Relaxed structures from a DFT study of interstitial H near the interface of amorphous HfO2 on monolayer MoS2

They can include metastable forms and reference structures, such as a clean host or a free molecule. Learned potentials proposed many of the starting structures, and made any amorphous part.

A periodic cell (H17Hf92Mo32O192S64, charge +1), relaxed in HSE06+D3(BJ):
397
Lattice="12.6898 10.9897 0 -12.6898 10.9897 0 0 0 19.6023" pbc="T T T"
S -3.441 4.119 1.546
S -0.27 4.12 1.548
S -5.051 6.882 1.524
S -1.859 6.866 1.514
S 1.314 6.874 1.535
S 7.639 6.882 1.528
S -9.79 9.642 1.545
S -0.261 9.639 1.514
S 2.902 9.642 1.542
S -3.452 9.65 1.541
S -5.053 12.378 1.532
S 7.638 12.376 1.537
S -6.64 15.119 1.543
S -3.441 15.114 1.546
S -0.269 15.112 1.549
S 6.051 15.116 1.542
S -1.859 17.859 1.52
S 1.313 17.867 1.539
S -0.262 20.629 1.521
S 1.305 1.384 1.558
S 2.883 4.124 1.572
S 4.457 6.895 1.567
S -6.639 9.639 1.562
S 6.052 9.639 1.561
S 9.237 9.652 1.552
S -8.228 12.38 1.555
S -1.857 12.387 1.564
S 1.307 12.375 1.555
S 4.464 12.379 1.555
S 10.832 12.384 1.569
S 2.884 15.116 1.574
S 4.455 17.886 1.567
Mo -1.849 8.706 3.038
Mo -1.849 19.696 3.047
Mo -0.277 0.459 3.091
Mo -1.86 3.227 3.099
Mo 1.302 3.21 3.107
Mo -6.629 5.967 3.071
Mo -3.459 5.967 3.055
Mo -0.275 5.963 3.068
Mo 2.888 5.963 3.093
Mo 6.06 5.967 3.075
Mo -8.215 8.721 3.095
Mo -5.049 8.709 3.064
Mo 1.312 8.709 3.062
Mo 4.474 8.72 3.095
Mo 7.639 8.708 3.069
Mo -0.277 11.448 3.084
Mo -9.806 11.462 3.099
Mo -6.634 11.466 3.087
Mo -3.465 11.471 3.074
Mo 2.884 11.462 3.097
Mo 6.056 11.465 3.09
Mo 9.225 11.471 3.082
Mo -8.214 14.207 3.096
Mo -5.044 14.211 3.067
Mo -1.86 14.218 3.097
Mo 1.302 14.2 3.107
Mo 4.477 14.206 3.096
Mo 7.646 14.21 3.07
Mo -3.459 16.958 3.06
Mo -0.274 16.953 3.071
Mo 2.889 16.954 3.095
Mo 1.312 19.7 3.068
S 1.289 1.37 4.63
S 2.899 4.135 4.64
S -3.463 4.151 4.612
S -0.278 4.155 4.628
S -5.038 6.884 4.599
S -1.878 6.883 4.578
S 1.305 6.884 4.614
S 4.483 6.881 4.623
S 7.65 6.884 4.603
S -9.806 9.622 4.628
S -6.618 9.629 4.628
S -3.444 9.603 4.561
S -0.271 9.6 4.583
S 2.88 9.621 4.624
S 6.069 9.628 4.63
S 9.243 9.602 4.567
S -8.214 12.376 4.634
S -5.049 12.387 4.614
S -1.885 12.369 4.619
S 1.286 12.357 4.626
S 4.474 12.375 4.634
S 7.638 12.388 4.621
S 10.807 12.37 4.627
S -6.618 15.131 4.613
S -3.463 15.138 4.612
S -0.279 15.143 4.628
S 2.901 15.125 4.641
S 6.072 15.133 4.612
S -1.875 17.872 4.586
S 1.306 17.874 4.618
S 4.487 17.871 4.62
S -0.271 20.591 4.592
H -3.681 10.132 6.671
H 9.03 10.111 6.67
H -1.408 7.424 6.923
H -1.36 18.406 6.936
H -3.661 3.392 7.128
H -3.696 14.397 7.133
O -10.223 12.989 7.224
O 2.453 13.003 7.192
O -0.55 7.514 7.346
O -0.812 10.667 7.258
O 11.912 10.652 7.295
O -0.632 13.559 7.326
O -0.628 2.566 7.353
O -3.555 10.796 7.353
O 9.158 10.776 7.351
H -6.403 16.429 7.426
H 6.305 16.428 7.444
O -0.513 18.488 7.384
O 6.714 6.299 7.546
Hf -1.975 12.19 7.528
Hf 10.732 12.172 7.541
O 1.587 4.753 7.619
O -5.999 6.319 7.57
O 3.615 6.624 7.64
O 1.578 15.751 7.607
O 3.623 17.629 7.567
O -8.388 9.767 7.848
O 4.287 9.803 7.817
O -7.384 14.876 7.794
O 5.334 14.88 7.763
O 1.885 9.784 7.95
O -3.756 13.812 7.902
O 8.96 13.802 7.9
O -10.784 9.729 7.974
O 5.151 12.08 8.243
Hf 3.596 15.739 8.211
Hf 1.043 2.845 8.345
Hf 3.579 4.742 8.287
O -1.696 5.022 8.326
Hf -9.626 11.463 8.298
Hf 3.081 11.508 8.305
O -7.542 12.074 8.26
Hf 1.042 13.841 8.31
Hf -0.05 9.288 8.384
O -1.636 15.959 8.383
Hf -0.029 20.267 8.435
O -5.164 9.018 8.496
O 7.55 8.984 8.477
Hf 0.087 5.821 8.558
Hf 3.228 8.236 8.619
Hf -6.127 13.593 8.649
Hf 6.57 13.581 8.647
Hf 0.117 16.812 8.582
Hf -9.42 8.174 8.667
Hf 5.963 10.222 8.833
Hf -6.748 10.241 8.884
O 1.27 7.524 9.054
O 1.31 18.48 9.113
Hf 7.195 7.054 9.248
O 7.478 11.666 9.238
O 1.057 1.099 9.311
Hf -5.507 7.095 9.258
O -5.213 11.671 9.266
O 1.048 12.119 9.291
O -3.614 6.436 9.427
O -2.003 8.849 9.391
Hf -3.595 10.073 9.399
Hf 9.091 10.056 9.398
O -2.244 11.723 9.432
O 10.452 11.699 9.437
O -3.589 17.406 9.421
O -1.995 19.828 9.417
O 3.007 14.202 9.514
O 2.947 3.217 9.59
Hf -3.09 4.412 9.585
O -7.425 8.075 9.627
O 5.287 8.086 9.556
O 7.478 15.346 9.551
O -5.218 15.373 9.557
Hf -3.088 15.385 9.612
O 0.536 4.255 9.883
O 0.684 15.241 9.972
O 3.614 16.609 10.073
O 3.707 5.54 10.178
O 0.418 9.719 10.338
O -9.536 11.088 10.3
O 3.15 11.166 10.311
O -0.5 6.553 10.442
O -0.524 17.52 10.441
O 0.458 20.664 10.388
O -6.732 13.535 10.525
O 5.928 13.531 10.515
O -1.609 3.2 10.579
O -1.551 14.191 10.578
O 3.044 8.295 10.738
O 8.434 8.53 10.848
O -4.249 8.559 10.846
O -6.964 10.642 10.825
O 5.776 10.567 10.766
O 3.071 19.246 10.849
Hf -2.486 7.354 10.92
Hf -2.492 18.337 10.935
O 8.531 13.618 11.033
O -4.115 13.66 11.024
O -6.16 6.219 11.063
O 6.479 6.217 11.07
Hf 0.86 7.959 11.164
Hf -11.529 11.489 11.2
Hf 1.16 11.51 11.176
Hf 0.863 18.874 11.213
Hf 4.609 6.995 11.277
O -3.808 10.941 11.322
O 8.854 10.923 11.303
Hf -2.364 12.567 11.317
Hf 10.287 12.557 11.306
Hf 2.801 15.022 11.342
O -2.44 5.351 11.361
Hf -5.555 12.071 11.408
Hf 7.082 12.058 11.418
O -2.451 16.323 11.385
Hf 4.629 17.8 11.371
Hf 2.953 3.995 11.459
Hf 6.832 15.148 11.531
Hf -0.504 4.679 11.621
Hf -5.846 15.162 11.552
Hf -0.511 15.676 11.643
Hf -8.701 9.999 11.757
Hf 4.028 10.2 11.848
O 1.502 5.398 11.965
O 1.48 16.53 11.961
O 1.834 2.271 12.113
O -1.063 8.272 12.113
O 1.764 13.308 12.059
O -1.056 19.231 12.122
O -0.647 0.771 12.182
O -0.647 11.756 12.195
O 4.823 15.449 12.153
O -7.792 15.204 12.299
O -7.419 8.531 12.454
O 5.211 8.604 12.483
O 2.061 10.238 12.469
O -10.589 10.251 12.507
Hf -4.431 9.302 12.759
Hf 8.256 9.311 12.755
O -4.511 4.691 13.023
O -3.417 7.411 12.976
O 1.516 7.881 13.014
O 4.542 11.626 13.028
O 6.814 13.458 13.027
O -4.505 15.674 13.043
O -3.415 18.399 12.996
O 3.767 6.533 13.116
O -5.663 10.851 13.125
O -5.825 13.392 13.05
O 1.503 18.899 13.069
O 7.135 10.901 13.174
O 3.756 17.573 13.244
O -8.334 11.443 13.251
O -2.876 12.694 13.295
O 9.8 12.683 13.285
O -0.372 3.586 13.355
O -0.37 14.595 13.36
O -2.752 9.849 13.529
O 9.956 9.834 13.513
O -0.492 6.166 13.648
O 2.769 15.039 13.609
O 2.796 4.032 13.683
H -9.18 11.616 13.712
O -0.492 17.164 13.682
Hf 1.791 6.079 13.973
Hf -1.635 7.959 14.039
Hf 1.776 17.078 14.012
Hf 1.323 2.624 14.135
Hf -1.5 11.356 14.134
Hf 11.174 11.357 14.117
Hf 1.331 13.601 14.123
Hf -1.632 18.957 14.055
O -6.662 5.985 14.194
O 6.034 5.964 14.193
Hf 5.016 7.744 14.323
Hf -4.123 14.036 14.278
Hf 8.542 14.023 14.259
Hf 4.654 4.479 14.44
Hf -4.618 6.292 14.391
Hf -7.609 7.805 14.35
O -5.471 8.336 14.406
O 7.183 8.33 14.385
Hf 1.604 9.455 14.367
Hf 5.892 11.909 14.431
Hf 4.609 15.516 14.415
Hf -4.623 17.3 14.408
Hf 1.619 20.44 14.409
O -0.434 9.598 14.518
Hf -6.684 11.89 14.509
O -0.409 20.615 14.51
O 1.706 11.534 14.643
O -10.839 11.557 14.654
O 3.556 9.1 14.819
O -9.108 9.101 14.865
O -2.671 6.203 15.123
O -7.887 13.463 15.104
O 4.786 13.538 15.093
O -2.673 17.196 15.147
Hf -1.111 4.799 15.165
Hf -1.11 15.793 15.192
O -0.197 1.71 15.318
O 0.947 4.566 15.308
O -0.234 12.76 15.327
O 0.942 15.546 15.314
O -2.475 3.276 15.416
O 1.343 7.541 15.361
O -2.486 14.282 15.448
O 1.358 18.535 15.402
O -4.843 4.545 15.501
O 3.454 5.855 15.455
O -5.122 12.785 15.55
O 7.535 12.792 15.51
O -4.856 15.54 15.515
O 3.388 16.75 15.52
O 5.705 10.323 15.645
O -6.922 10.305 15.674
O -2.485 11.537 15.811
O 10.206 11.535 15.801
O -2.729 8.722 15.879
O 10.008 8.723 15.877
O 2.281 2.614 16.1
O 2.277 13.592 16.079
O -7.419 7.82 16.381
O 5.237 7.82 16.352
O -0.69 6.521 16.453
O -4.82 6.938 16.476
O 7.853 6.969 16.48
O -0.677 17.503 16.478
Hf -5.58 8.9 16.63
Hf 7.054 8.928 16.568
O -11.027 9.687 16.646
O 1.651 9.682 16.619
O -7.393 15.488 16.572
O 5.302 15.516 16.58
Hf -11.374 11.723 16.71
Hf 1.301 11.717 16.69
Hf 3.891 9.521 16.828
Hf -8.778 9.504 16.871
Hf -1.441 2.077 17.011
Hf -1.435 13.076 17.031
O -0.835 4.061 17.132
Hf -2.5 7.122 17.11
O 8.097 10.525 17.143
Hf -8.439 13.461 17.087
Hf 4.25 13.462 17.063
Hf -2.482 18.125 17.127
Hf 0.835 7.732 17.236
O -4.585 10.547 17.176
O -0.833 15.058 17.158
Hf 1.239 3.991 17.283
Hf -5.47 5.07 17.32
Hf -2.404 10.192 17.346
Hf 10.292 10.197 17.349
O -9.325 11.53 17.294
O 3.352 11.531 17.264
Hf 1.244 14.974 17.283
Hf -5.474 16.081 17.327
Hf 0.848 18.71 17.277
Hf 3.805 6.003 17.432
O -0.596 11.122 17.396
O 12.098 11.125 17.399
Hf 7.766 12.545 17.477
Hf -4.909 12.561 17.539
Hf 3.815 16.956 17.468
O 1.649 5.928 17.834
O 3.059 7.924 17.785
O 3.076 18.899 17.807
O -1.068 8.474 17.926
O -6.867 12.572 17.896
O 5.817 12.566 17.871
O 1.653 16.901 17.877
O -1.031 19.463 17.941
O 0.578 2.212 17.994
O 3.265 4.01 18.032
O 0.578 13.199 17.991
O 3.267 14.971 18.046
O 5.642 9.477 18.122
O -4.859 14.447 18.144
O 7.842 14.421 18.12
O -3.503 5.659 18.218
O -3.724 8.519 18.246
O -7.022 9.474 18.152
O -2.917 12.284 18.193
O 9.767 12.27 18.167
O -3.513 16.662 18.213
O 9.037 8.542 18.271
O 5.668 6.08 18.501
H -6.844 10.351 18.513
H 5.821 10.354 18.485
O 5.689 17.048 18.523
H -3.131 4.879 18.637
H -3.146 15.883 18.638
H -6.839 6.782 19.13
H 5.83 6.832 19.075
H -3.845 8.407 19.19
H 8.944 8.431 19.218

A periodic cell (H17Hf92Mo32O192S64, charge -1), relaxed in HSE06+D3(BJ):
397
Lattice="12.6898 10.9897 0 -12.6898 10.9897 0 0 0 19.6023" pbc="T T T"
S 1.3 1.383 1.542
S -0.275 4.123 1.546
S -5.055 6.873 1.529
S -1.862 6.866 1.52
S 1.31 6.877 1.537
S 7.637 6.885 1.524
S -9.789 9.634 1.528
S -6.637 9.631 1.548
S -0.262 9.637 1.522
S 9.232 9.655 1.55
S -8.226 12.376 1.54
S -5.049 12.374 1.526
S 7.635 12.377 1.547
S -6.639 15.117 1.533
S -3.441 15.107 1.54
S -0.268 15.107 1.55
S -1.86 17.855 1.512
S 1.314 17.856 1.534
S -0.269 20.626 1.508
S -3.449 4.121 1.551
S 2.882 4.126 1.561
S 4.455 6.897 1.565
S 2.9 9.643 1.551
S 6.049 9.641 1.569
S -3.45 9.651 1.55
S -1.855 12.382 1.565
S 1.309 12.371 1.563
S 4.461 12.378 1.569
S 10.823 12.386 1.566
S 2.884 15.111 1.581
S 6.046 15.116 1.553
S 4.455 17.875 1.57
Mo -1.849 8.705 3.047
Mo -1.853 19.694 3.039
Mo -0.28 0.457 3.078
Mo -1.862 3.227 3.098
Mo 1.302 3.208 3.097
Mo -6.633 5.966 3.083
Mo -3.461 5.967 3.062
Mo -0.277 5.961 3.072
Mo 2.888 5.961 3.088
Mo 6.059 5.964 3.067
Mo -8.215 8.718 3.087
Mo -5.052 8.706 3.061
Mo 1.31 8.707 3.07
Mo 4.473 8.718 3.1
Mo 7.639 8.708 3.071
Mo -0.277 11.446 3.091
Mo -9.808 11.458 3.079
Mo -6.633 11.458 3.075
Mo -3.466 11.47 3.076
Mo 2.882 11.46 3.11
Mo 6.055 11.464 3.101
Mo 9.225 11.472 3.088
Mo -8.215 14.203 3.083
Mo -5.046 14.207 3.061
Mo -1.861 14.214 3.096
Mo 1.3 14.198 3.113
Mo 4.473 14.205 3.109
Mo 7.642 14.21 3.08
Mo -3.461 16.954 3.051
Mo -0.277 16.95 3.068
Mo 2.886 16.952 3.099
Mo 1.309 19.696 3.052
S 1.286 1.363 4.613
S -0.275 4.147 4.628
S 2.9 4.129 4.629
S -3.462 4.15 4.617
S -5.041 6.888 4.605
S -1.877 6.881 4.586
S 1.307 6.878 4.617
S 4.484 6.873 4.62
S 7.65 6.877 4.598
S -9.81 9.621 4.605
S -6.62 9.626 4.619
S -3.451 9.602 4.563
S -0.273 9.599 4.594
S 2.88 9.616 4.634
S 6.069 9.623 4.637
S 9.247 9.6 4.57
S -8.216 12.368 4.615
S -5.056 12.384 4.61
S -1.886 12.368 4.622
S 1.284 12.357 4.638
S 4.472 12.374 4.648
S 7.64 12.387 4.629
S 10.815 12.375 4.627
S -6.622 15.126 4.604
S -3.467 15.136 4.606
S -0.284 15.143 4.63
S 2.893 15.125 4.65
S 6.069 15.133 4.625
S -1.882 17.868 4.576
S 1.3 17.878 4.615
S 4.479 17.877 4.63
S -0.27 20.588 4.579
H -3.719 10.125 6.666
H 9.096 10.159 6.68
H -1.422 7.403 6.997
H -1.487 18.358 7.013
H -3.612 3.429 7.132
O -10.144 13.029 7.083
H -3.671 14.393 7.133
O 11.9 10.714 7.227
O 2.435 13.01 7.222
O -0.794 10.64 7.279
O -3.551 10.786 7.34
O -0.653 13.56 7.34
O -0.587 18.485 7.322
O -0.543 7.492 7.374
O -8.252 9.671 7.425
O 9.177 10.829 7.363
O -0.506 2.545 7.497
Hf -1.967 12.161 7.544
H -6.339 16.425 7.468
H 6.29 16.431 7.467
O 1.661 4.753 7.612
O -5.946 6.292 7.563
O 6.716 6.329 7.573
O 3.643 6.703 7.586
Hf 10.754 12.243 7.58
O 1.588 15.761 7.633
O -10.798 9.737 7.69
O 3.638 17.604 7.747
O 4.281 9.825 7.843
O -7.325 14.91 7.774
O 5.305 14.874 7.809
O -3.744 13.803 7.895
O 9.03 13.821 7.891
O 1.88 9.78 7.995
Hf -9.521 11.37 7.959
O -7.505 12.081 8.116
Hf 3.66 4.83 8.25
O -1.667 4.996 8.335
Hf 3.058 11.524 8.339
O 5.138 12.095 8.282
Hf 3.578 15.715 8.33
Hf -0.027 20.282 8.3
Hf 1.242 2.825 8.357
Hf -0.059 9.265 8.437
Hf 1.009 13.855 8.357
O -1.668 16.041 8.358
O -5.207 9.018 8.498
O 7.554 9.022 8.482
Hf 0.122 5.783 8.557
Hf -9.415 8.331 8.59
Hf -6.093 13.574 8.639
Hf 0.119 16.852 8.594
Hf 3.235 8.252 8.66
Hf 6.555 13.589 8.683
Hf -6.858 10.237 8.855
Hf 5.957 10.241 8.86
O 1.263 18.608 9.016
O 1.293 7.492 9.067
O -5.233 11.668 9.238
Hf -5.512 7.1 9.259
Hf 7.209 7.099 9.27
O 7.487 11.689 9.254
O -11.156 12.047 9.298
O 1.01 12.104 9.317
O -3.609 6.415 9.432
O -2.024 8.853 9.399
Hf -3.659 10.074 9.393
Hf 9.113 10.08 9.396
O -2.253 11.707 9.433
O -3.596 17.433 9.434
O -1.988 19.834 9.358
O 3.058 3.309 9.544
O 10.49 11.716 9.46
Hf -3.077 4.409 9.596
O -7.416 8.061 9.578
O 5.291 8.121 9.589
O 2.924 14.141 9.598
O 7.497 15.318 9.56
O -5.197 15.366 9.558
Hf -3.066 15.409 9.61
O -8.942 10.336 9.652
O 0.638 4.248 9.908
O 0.531 15.269 9.874
O 3.654 5.659 10.133
O 3.752 16.411 10.237
O 0.415 20.84 10.213
O 3.145 11.162 10.338
O -0.515 6.52 10.412
O 0.442 9.66 10.387
O -6.739 13.524 10.499
O -0.415 17.586 10.494
O -1.565 3.186 10.579
O 5.938 13.531 10.554
O -1.58 14.193 10.595
O 3.007 19.138 10.749
O 3.05 8.311 10.789
O -4.258 8.532 10.84
O 8.468 8.555 10.839
O 5.783 10.588 10.791
Hf -2.489 7.354 10.918
O -6.772 10.545 10.87
Hf -2.439 18.359 10.912
O -4.128 13.641 11.024
O -6.2 6.198 11.067
O 6.488 6.235 11.063
O 8.559 13.637 11.066
Hf 0.888 19.113 11.138
Hf 0.88 7.873 11.194
Hf 1.147 11.478 11.201
Hf -11.506 11.578 11.21
H -9.613 11.871 11.248
Hf 4.618 6.993 11.316
O -3.812 10.928 11.303
O 8.88 10.94 11.313
Hf -2.38 12.562 11.311
Hf 10.3 12.565 11.348
Hf 4.59 17.939 11.28
Hf 2.872 4.078 11.394
O -2.427 5.335 11.373
Hf -5.564 12.07 11.433
Hf 7.102 12.056 11.449
O -2.4 16.362 11.35
Hf 3.014 14.877 11.504
Hf -5.865 15.153 11.53
Hf -0.497 4.657 11.615
Hf 6.869 15.152 11.572
Hf -0.462 15.675 11.648
Hf -8.663 10.199 11.676
Hf 4.029 10.211 11.876
O 1.566 2.497 12.025
O 1.467 5.541 11.95
O 1.555 16.227 12.02
O -1.05 8.221 12.112
O 1.802 13.229 12.13
O -1.058 19.329 12.111
O -0.643 0.794 12.226
O 4.841 4.308 12.22
O -0.659 11.741 12.197
O -10.729 10.067 12.299
O 4.944 15.192 12.358
O -7.521 8.589 12.463
O 5.221 8.62 12.501
O 2.089 10.276 12.533
Hf -4.438 9.319 12.746
Hf 8.284 9.301 12.759
O -3.421 7.411 12.989
O -5.872 13.457 13.027
O -4.508 15.679 13.011
O -3.396 18.392 12.973
O 1.481 18.788 12.996
O -4.487 4.69 13.063
O 1.511 7.92 13.057
O -8.139 11.471 13.068
O 4.576 11.64 13.053
O 6.891 13.409 13.072
O 3.757 6.57 13.159
O -5.477 10.937 13.227
O 7.15 10.87 13.188
O 3.777 17.495 13.157
O -2.891 12.686 13.29
O 9.827 12.689 13.33
O -0.452 3.658 13.406
O -0.387 14.541 13.368
O -2.734 9.835 13.509
O 9.963 9.836 13.534
O 2.751 4.057 13.629
O -0.518 17.113 13.594
O -0.472 6.211 13.734
O 2.847 14.937 13.73
Hf 1.766 6.11 14.004
Hf -1.641 7.971 14.044
Hf 1.822 17.017 13.967
Hf -1.615 18.921 14.034
Hf 1.264 2.651 14.104
Hf 11.206 11.331 14.139
Hf -1.521 11.358 14.131
O -6.651 5.981 14.226
O 6.021 5.971 14.178
Hf 1.334 13.57 14.151
Hf -7.664 7.767 14.298
Hf 5.039 7.771 14.343
Hf -4.165 14.012 14.262
Hf 8.562 14.019 14.305
Hf 1.609 20.398 14.302
Hf 4.617 4.498 14.393
Hf -4.624 6.312 14.412
O -5.504 8.339 14.38
O 7.202 8.318 14.384
Hf 1.606 9.47 14.411
Hf -6.815 11.873 14.413
Hf -4.625 17.28 14.375
O -0.43 9.613 14.52
O -11.037 11.518 14.528
Hf 5.929 11.888 14.459
Hf 4.68 15.455 14.479
O -0.42 20.553 14.542
O 1.725 11.529 14.714
O -9.149 9.088 14.814
O 3.561 9.098 14.865
O -7.906 13.521 15.08
Hf -1.116 15.76 15.13
O -2.688 17.16 15.113
Hf -1.122 4.814 15.215
O -2.672 6.223 15.158
O 4.826 13.484 15.186
O -0.244 1.769 15.331
O 0.938 4.561 15.321
O 0.944 15.532 15.297
O 1.378 18.508 15.334
O 1.344 7.551 15.407
O -0.237 12.74 15.354
O -2.504 14.266 15.436
O -2.494 3.292 15.496
O -4.855 4.559 15.532
O 3.421 5.82 15.471
O -5.165 12.796 15.525
O -4.866 15.534 15.491
O 3.429 16.779 15.491
O 7.549 12.794 15.562
O -6.992 10.303 15.653
O 5.726 10.295 15.662
O -2.499 11.534 15.814
O 10.201 11.527 15.809
O -2.69 8.733 15.892
O 9.947 8.709 15.868
O 2.261 2.582 16.044
O 2.273 13.574 16.135
O -7.466 7.816 16.345
O 5.258 7.808 16.371
O -0.694 17.547 16.356
O -0.68 6.491 16.532
O 7.859 6.942 16.468
O -4.838 6.98 16.495
Hf -5.651 8.927 16.565
Hf 7.087 8.908 16.583
O -11.042 9.672 16.576
Hf -11.406 11.7 16.626
O -7.4 15.51 16.57
O 5.307 15.509 16.628
O 1.655 9.68 16.678
Hf 1.289 11.715 16.744
Hf -8.815 9.504 16.81
Hf 3.902 9.506 16.865
Hf -1.444 2.074 17.035
Hf -1.462 13.091 17.023
Hf -8.452 13.44 17.04
Hf -2.482 7.147 17.138
Hf 4.243 13.442 17.127
O -0.851 15.084 17.127
Hf -2.502 18.096 17.084
O -0.825 4.048 17.18
O -4.612 10.519 17.173
O 8.094 10.53 17.172
O -9.353 11.519 17.222
Hf 0.833 18.717 17.196
Hf 1.245 3.959 17.276
Hf -5.472 5.096 17.342
Hf 0.849 7.715 17.281
Hf 10.278 10.177 17.334
O 3.352 11.519 17.332
Hf 1.229 14.98 17.277
Hf -5.488 16.063 17.305
Hf 3.811 5.967 17.436
Hf -2.412 10.204 17.359
O -0.613 11.138 17.43
O 12.092 11.101 17.377
Hf 3.804 16.98 17.444
Hf -4.942 12.546 17.479
Hf 7.767 12.554 17.526
O 3.079 7.902 17.812
O 1.621 16.917 17.832
O 3.045 18.907 17.785
O 1.669 5.894 17.861
O -1.025 8.484 17.948
O -6.894 12.556 17.879
O 5.821 12.558 17.944
O -1.058 19.436 17.911
O 0.593 2.172 17.973
O 3.264 3.963 18.019
O 0.541 13.226 18.019
O -7.066 9.464 18.127
O 5.665 9.462 18.143
O -4.88 14.428 18.125
O 3.252 14.998 18.055
O -3.5 5.674 18.227
O -2.947 12.284 18.179
O 9.766 12.261 18.196
O 7.831 14.442 18.151
O -3.513 16.646 18.208
O -3.638 8.543 18.301
O 8.999 8.509 18.25
O -7.016 6.12 18.521
O 5.672 6.068 18.518
H -6.886 10.345 18.476
H 5.849 10.344 18.491
H -3.125 4.88 18.613
H -3.145 15.854 18.606
H -6.857 6.927 19.016
H 5.835 6.852 19.046
H -3.712 8.425 19.248
H 8.895 8.364 19.191
